Relaxed surfaces of Cu2Al2NiAuAg (P4/nmm)

Miller indices refer to the conventional cell with roughly a = 2.9 Å, c = 22.1 Å. A slab's termination, or an adsorbate's site, needn't be the most stable one. Unless it was free, the lattice is the bulk crystal's, which may come from another functional.

A (001) slab with O added as an adsorbate (Ag10Al20Au10Cu20Ni10O), relaxed in r2SCAN with the first 35 atoms held:
71
Lattice="2.9437 5.8873 0 -5.8873 2.9437 0 0 0 34.3698" pbc="T T F"
Ag -5.151 3.68 6.015
Ag -2.208 3.68 6.015
Ag 0.736 3.68 6.015
Ag -2.208 6.623 6.015
Ag 0.736 6.623 6.015
Au -3.68 2.208 8.003
Au -0.736 2.208 8.003
Au -3.68 5.151 8.003
Au -0.736 5.151 8.003
Au 2.208 5.151 8.003
Cu -5.151 3.68 9.692
Cu -2.208 3.68 9.692
Cu 0.736 3.68 9.692
Cu -2.208 6.623 9.692
Cu 0.736 6.623 9.692
Al -3.68 2.208 11.097
Al -0.736 2.208 11.097
Al -3.68 5.151 11.097
Al -0.736 5.151 11.097
Al 2.208 5.151 11.097
Ni -5.151 3.68 12.448
Ni -2.208 3.68 12.448
Ni 0.736 3.68 12.448
Ni -2.208 6.623 12.448
Ni 0.736 6.623 12.448
Al -3.68 2.208 13.842
Al -0.736 2.208 13.842
Al -3.68 5.151 13.842
Al -0.736 5.151 13.842
Al 2.208 5.151 13.842
Cu -5.151 3.68 15.253
Cu -2.208 3.68 15.253
Cu 0.736 3.68 15.253
Cu -2.208 6.623 15.253
Cu 0.736 6.623 15.253
Cu -3.68 2.207 16.618
Cu -0.736 2.208 16.622
Cu -3.679 5.152 16.618
Cu -0.737 5.152 16.618
Cu 2.209 5.151 16.618
Al -5.147 3.678 18.032
Al -2.212 3.681 18.032
Al 0.738 3.684 18.032
Al -2.208 6.623 18.036
Al 0.734 6.619 18.032
Ni -3.683 2.202 19.422
Ni -0.736 2.208 19.41
Ni 2.214 5.148 19.422
Ni -3.676 5.157 19.422
Ni -0.742 5.155 19.422
Al -5.161 3.669 20.774
Al -2.198 3.69 20.774
Al 0.747 3.67 20.774
Al -2.208 6.623 20.815
Al 0.725 6.633 20.774
Cu -0.736 2.208 22.204
Cu -3.632 2.251 22.185
Cu -3.728 5.108 22.185
Cu -0.692 5.103 22.185
Cu 2.164 5.199 22.185
Au -2.208 6.623 23.697
Au -5.144 3.67 23.905
Au -2.216 3.689 23.905
Au 0.746 3.687 23.905
Au 0.726 6.615 23.905
Ag -0.736 2.208 25.839
Ag -3.658 2.237 25.889
Ag -3.701 5.122 25.889
Ag -0.707 5.129 25.889
Ag 2.179 5.173 25.889
O -2.208 6.623 26.61
